Relaxed structures: CuMnO2

A uniaxial stress strained CuMnO2 along [100]. Positive strain is tensile. The atoms and the rest of the lattice relaxed, so that the only stress is the imposed one.

CuMnO2 (P-1), spin-polarized, relaxed in HSE06 (VASP):
{"group": "P-1", "cell": {"a": 2.879, "b": 3.176, "c": 5.892, "alpha": 102.46, "beta": 90.16, "gamma": 116.82}, "sites": [["Cu", "1a", 0, 0, 0], ["Mn", "1f", 0.5, 0, 0.5], ["O", "2i", 0.0912, 0.181, 0.3223]]}

CuMnO2 (P-1), -2% uniaxial strain along [100], spin-polarized, relaxed in HSE06 (VASP):
{"group": "P-1", "cell": {"a": 2.822, "b": 3.182, "c": 5.916, "alpha": 102.55, "beta": 90.12, "gamma": 116.29}, "sites": [["Cu", "1a", 0, 0, 0], ["Mn", "1f", 0.5, 0, 0.5], ["O", "2i", 0.0918, 0.182, 0.3212]]}

CuMnO2 (P-1), -1% uniaxial strain along [100], spin-polarized, relaxed in HSE06 (VASP):
{"group": "P-1", "cell": {"a": 2.85, "b": 3.179, "c": 5.904, "alpha": 102.5, "beta": 90.12, "gamma": 116.55}, "sites": [["Cu", "1a", 0, 0, 0], ["Mn", "1f", 0.5, 0, 0.5], ["O", "2i", 0.0916, 0.1815, 0.3218]]}

CuMnO2 (P-1), +1% uniaxial strain along [100], spin-polarized, relaxed in HSE06 (VASP):
{"group": "P-1", "cell": {"a": 2.908, "b": 3.173, "c": 5.878, "alpha": 102.36, "beta": 90.18, "gamma": 117.1}, "sites": [["Cu", "1a", 0, 0, 0], ["Mn", "1f", 0.5, 0, 0.5], ["O", "2i", 0.0913, 0.1812, 0.3229]]}

CuMnO2 (P-1), +1% uniaxial strain along [100], spin-polarized, relaxed in PBEsol (VASP):
{"group": "P-1", "cell": {"a": 2.874, "b": 3.08, "c": 5.855, "alpha": 101.96, "beta": 90.4, "gamma": 117.06}, "sites": [["Cu", "1a", 0, 0, 0], ["Mn", "1f", 0.5, 0, 0.5], ["O", "2i", 0.0943, 0.1874, 0.3202]]}

CuMnO2 (P-1), +2% uniaxial strain along [100], spin-polarized, relaxed in HSE06 (VASP):
{"group": "P-1", "cell": {"a": 2.937, "b": 3.171, "c": 5.866, "alpha": 102.3, "beta": 90.21, "gamma": 117.38}, "sites": [["Cu", "1a", 0, 0, 0], ["Mn", "1f", 0.5, 0, 0.5], ["O", "2i", 0.0912, 0.1811, 0.3234]]}

CuMnO2 (P-1), +2% uniaxial strain along [100], spin-polarized, relaxed in PBEsol (VASP):
{"group": "P-1", "cell": {"a": 2.902, "b": 3.075, "c": 5.841, "alpha": 101.87, "beta": 90.45, "gamma": 117.33}, "sites": [["Cu", "1a", 0, 0, 0], ["Mn", "1f", 0.5, 0, 0.5], ["O", "2i", 0.0944, 0.1876, 0.3208]]}

CuMnO2 (P-1), +2% uniaxial strain along [100], spin-polarized, relaxed in r2SCAN (VASP):
{"group": "P-1", "cell": {"a": 2.935, "b": 3.123, "c": 5.863, "alpha": 102.03, "beta": 90.35, "gamma": 117.48}, "sites": [["Cu", "1a", 0, 0, 0], ["Mn", "1f", 0.5, 0, 0.5], ["O", "2i", 0.0939, 0.1868, 0.3212]]}

CuMnO2 (P-1), +2% uniaxial strain along [100], other dimensions held, spin-polarized, relaxed in HSE06 (VASP):
{"group": "P-1", "cell": {"a": 2.937, "b": 3.19, "c": 5.891, "alpha": 102.38, "beta": 90.16, "gamma": 117.27}, "sites": [["Cu", "1a", 0, 0, 0], ["Mn", "1f", 0.5, 0, 0.5], ["O", "2i", 0.09, 0.1783, 0.3233]]}

CuMnO2 (P-1), +2% uniaxial strain along [100], other dimensions held, spin-polarized, relaxed in PBEsol (VASP):
{"group": "P-1", "cell": {"a": 2.902, "b": 3.096, "c": 5.871, "alpha": 102.02, "beta": 90.36, "gamma": 117.26}, "sites": [["Cu", "1a", 0, 0, 0], ["Mn", "1f", 0.5, 0, 0.5], ["O", "2i", 0.0928, 0.1837, 0.3206]]}

CuMnO2 (P-1), +2% uniaxial strain along [100], other dimensions held, spin-polarized, relaxed in r2SCAN (VASP):
{"group": "P-1", "cell": {"a": 2.935, "b": 3.14, "c": 5.89, "alpha": 102.17, "beta": 90.29, "gamma": 117.4}, "sites": [["Cu", "1a", 0, 0, 0], ["Mn", "1f", 0.5, 0, 0.5], ["O", "2i", 0.0925, 0.1837, 0.321]]}
